Relaxed structures: I4mm Pb2ZrTiO6(110) [perovskite (100)] on F-43m CdS(100)

1 cell of Pb2ZrTiO6(110) on 2 of CdS(100), with [1-1-1] along [001]; the film is strained by +3.1% and +0.0% in the plane and −0.9% along its normal. The learned potential PET-MAD placed the film on the substrate, for up to three pairs of terminations. DFT then relaxed up to 6 Å on each side of the interface, with the rest of the substrate held and the rest of the film rigid, and the same atoms of each slab alone.

The strained slab of I4mm Pb2ZrTiO6(110) [perovskite (100)] alone (30 O, 10 Pb, 5 Ti and 5 Zr atoms), relaxed in r2SCAN+rVV10:
50
Lattice="4.1451 4.1451 0 -4.1451 4.1451 0 0 0 32" pbc="T T F"
O -0.01 4.084 7.044
O -1.976 6.052 7.04
Zr 0.163 2.082 7.123
O 2.035 6.12 7.106
O 0.058 8.1 7.092
Ti 0.165 6.24 7.212
Pb -1.841 4.222 8.635
O -0.013 6.056 8.986
O 0.004 1.918 9.065
Pb 2.376 4.327 9.104
O 4.064 4.074 11.014
O 2.146 5.999 11.013
Ti 0.201 2.128 11.058
O 0.036 3.958 11.061
O -2.105 6.082 11.081
Zr 0.137 6.224 11.061
Pb 2.38 4.352 12.936
O -0.045 1.868 12.953
Pb -1.764 4.351 13.104
O -0.037 6.008 13.09
Zr 0.141 2.088 15.012
O -0.077 4.079 15.015
O -2.004 5.991 15.009
O 2.043 6.056 15.018
Ti 0.193 6.257 15.012
O -0.015 8.105 15.009
Pb -1.765 4.352 16.917
O -0.045 6.013 16.934
O -0.037 1.862 17.07
Pb 2.381 4.351 17.084
Ti 0.193 2.112 18.993
O -0.015 3.96 18.989
O 4.068 4.079 18.996
O 2.141 5.991 18.99
O -2.102 6.056 18.998
Zr 0.141 6.233 18.993
O -0.04 1.871 20.914
Pb 2.414 4.302 20.874
Pb -1.813 4.378 20.987
O -0.084 6.008 21.045
O 3.823 3.96 22.872
O -2.064 5.767 22.916
Zr 0.089 2.136 23.001
O -2.108 2.16 23.045
Ti 0.195 6.232 23.01
O 0.134 4.136 23.101
O -0.258 6.29 24.843
Pb 2.658 4.148 24.887
Pb -1.8 4.561 24.853
O 0.172 1.54 24.954

The interface (16 Cd, 30 O, 10 Pb, 16 S, 5 Ti and 5 Zr atoms), relaxed in r2SCAN+rVV10:
82
Lattice="4.1451 4.1451 0 -4.1451 4.1451 0 0 0 56" pbc="T T F"
Cd 0.002 8.282 7.254
S -1.817 4.143 7.455
S 1.823 4.144 7.458
Cd -2.072 2.071 8.948
Cd -2.072 6.214 8.946
S 0.001 2.061 10.431
S 0 6.23 10.431
Cd 0 0 11.881
Cd 0 4.145 11.881
S -2.072 4.145 13.346
S 2.072 4.145 13.346
Cd -2.072 2.072 14.812
Cd 2.073 2.073 14.812
S 0 2.072 16.277
S 0 6.218 16.277
Cd 0 0 17.743
Cd 0 4.145 17.743
S -2.072 4.145 19.208
S 2.072 4.145 19.208
Cd -2.072 2.072 20.674
Cd 2.072 2.072 20.674
S 0 2.072 22.139
S 0 6.218 22.139
Cd 0 0 23.605
Cd 0 4.145 23.605
S -2.061 4.161 25.049
S 2.062 4.14 25.07
Cd -2.033 2.096 26.496
Cd -2.007 6.206 26.533
S 0.017 1.841 27.983
S 0.05 6.477 28.018
Cd 0.174 4.169 28.622
O 0.365 3.74 30.791
Pb -1.143 1.933 30.856
O -4.009 4.162 31.001
Pb -1.318 6.562 30.98
O 0.357 6.189 32.723
Ti -3.596 4.165 32.838
Zr 0.417 4.173 32.813
O 0.137 1.904 32.914
O 2.41 3.808 32.873
O -1.771 4.14 32.875
O -3.922 3.938 34.773
Pb -1.516 6.476 34.8
Pb -1.376 2.218 34.919
O 0.314 3.923 34.899
O 0.247 1.983 36.816
O -1.666 3.91 36.822
O 2.361 3.972 36.816
Zr -3.657 4.129 36.819
Ti 0.512 4.18 36.819
O 0.311 6.03 36.825
Pb -1.393 2.223 38.724
O 0.269 3.942 38.741
O -3.882 3.95 38.877
Pb -1.393 6.369 38.891
O 0.311 1.885 40.805
O 2.479 3.91 40.803
O -1.784 3.972 40.797
Zr 0.488 4.129 40.8
Ti -3.633 4.18 40.8
O 0.247 6.128 40.797
O -3.876 3.942 42.722
Pb -1.393 6.368 42.705
Pb -1.393 2.224 42.872
O 0.263 3.95 42.858
O 2.36 4.032 44.737
O 0.34 6.026 44.735
O 0.248 1.985 44.781
O -1.675 3.89 44.796
Zr -3.67 4.121 44.756
Ti 0.536 4.192 44.752
Pb -1.422 2.226 46.686
O 0.323 3.979 46.745
O -3.828 3.988 46.825
Pb -1.515 6.284 47.201
Ti -3.641 4.164 48.599
O 0.39 1.885 48.731
O -1.78 4.054 48.726
Zr 0.492 4.147 48.686
O 2.494 3.982 48.768
O 0.323 6.158 48.76

The strained slab of I4mm Pb2ZrTiO6(110) [perovskite (100)] alone (30 O, 10 Pb, 5 Ti and 5 Zr atoms), relaxed in r2SCAN+rVV10:
50
Lattice="4.1451 4.1451 0 -4.1451 4.1451 0 0 0 32" pbc="T T F"
Pb -1.166 2.084 7.129
O 0.505 3.611 7.052
O 0.051 0.075 7.161
Pb -1.492 6.637 7.152
O -1.78 4.239 8.949
O 0.471 6.223 8.899
Ti -3.627 4.151 8.989
Zr 0.412 4.221 8.998
O 0.019 1.893 9.131
O 2.409 3.715 9.088
O -3.914 3.954 10.954
Pb -1.521 6.476 11.019
Pb -1.37 2.193 11.123
O 0.313 3.923 11.081
O 0.253 1.987 13.004
O -1.659 3.913 13.009
O 2.367 3.975 13.003
Zr -3.65 4.132 13.007
Ti 0.519 4.183 13.007
O 0.318 6.034 13.012
Pb -1.386 2.226 14.911
O 0.275 3.945 14.928
O -3.875 3.953 15.065
Pb -1.386 6.372 15.079
O 0.318 1.889 16.992
O 2.486 3.913 16.99
O -1.778 3.975 16.984
Zr 0.495 4.132 16.987
Ti -3.626 4.183 16.987
O 0.253 6.132 16.985
O -3.87 3.945 18.909
Pb -1.386 6.371 18.892
O 0.27 3.953 19.046
Pb -1.386 2.227 19.059
O 2.366 4.035 20.924
Zr -3.663 4.125 20.943
Ti 0.543 4.196 20.939
O 0.346 6.029 20.922
O 0.254 1.988 20.968
O -1.669 3.894 20.983
Pb -1.415 2.23 22.873
O 0.329 3.982 22.933
O -3.821 3.991 23.012
Pb -1.508 6.287 23.389
Ti -3.635 4.167 24.786
O 0.397 1.888 24.918
O -1.774 4.058 24.913
Zr 0.499 4.15 24.873
O 0.33 6.161 24.948
O 2.501 3.986 24.955

The interface (16 Cd, 30 O, 10 Pb, 16 S, 5 Ti and 5 Zr atoms), relaxed in r2SCAN+rVV10:
82
Lattice="4.1451 4.1451 0 -4.1451 4.1451 0 0 0 56" pbc="T T F"
S 1.972 4.136 6.637
Cd 2.097 2.537 8.396
Cd 2.101 5.748 8.384
S 0.008 2.068 9.799
S 0.016 6.221 9.795
Cd -4.126 4.144 11.272
Cd -0.021 4.146 11.267
S -2.072 4.145 12.725
S 2.072 4.145 12.725
Cd -2.072 2.072 14.19
Cd 2.073 2.073 14.19
S 0 2.072 15.656
S 0 6.218 15.656
Cd 0 0 17.122
Cd 0 4.145 17.122
S -2.072 4.145 18.587
S 2.072 4.145 18.587
Cd -2.072 2.072 20.052
Cd 2.072 2.072 20.052
S 0 2.072 21.518
S 0 6.218 21.518
Cd 0 0 22.984
Cd 0 4.145 22.984
S -2.072 4.145 24.449
S 2.072 4.145 24.449
Cd -2.088 2.1 25.876
Cd -2.06 6.187 25.933
S -0.038 2.082 27.34
S 0.037 6.197 27.376
Cd 0.271 4.1 28.844
Cd 3.866 4.148 28.766
S -2.085 4.501 29.699
O 2.08 3.844 30.084
Zr 2.354 2.396 31.415
O 0.205 6.572 31.469
O -0.291 2.49 31.607
Ti -2.035 3.041 31.694
O -2.036 4.676 32.472
O 2.033 3.02 33.412
Pb -0.043 0.932 33.528
O -2.187 2.263 33.487
Pb 0.292 4.766 33.6
O -0.018 2.628 35.38
Ti 2.185 2.833 35.428
O -2.194 4.858 35.418
Zr -2.046 2.854 35.464
O -0.12 6.827 35.476
O 1.954 4.691 35.613
Pb 0.262 0.907 37.353
O 1.924 2.627 37.37
O -2.227 2.635 37.506
Pb 0.262 5.053 37.52
O -0.129 2.657 39.425
Zr 2.144 2.813 39.429
Ti -1.978 2.865 39.429
O -2.179 4.715 39.434
O 1.902 4.813 39.426
O -0.011 6.74 39.432
Pb 0.262 5.052 41.334
O -2.221 2.627 41.35
Pb 0.262 0.908 41.501
O 1.918 2.635 41.487
O -0.011 2.595 43.413
Zr -2.002 2.813 43.41
Ti 2.168 2.865 43.41
O 1.967 4.715 43.415
O -2.243 4.813 43.407
O -0.129 6.802 43.406
Pb 0.213 0.941 45.291
O 1.927 2.632 45.331
Pb 0.289 5.003 45.404
O -2.227 2.587 45.461
O -0.129 2.35 47.288
O 1.678 4.753 47.332
Zr 2.192 2.761 47.418
Ti -2.002 2.867 47.427
O -1.929 4.708 47.461
O 0.047 6.951 47.518
Pb 0.059 1.185 49.303
O -1.945 2.414 49.259
Pb 0.472 5.017 49.27
O 1.596 2.844 49.37
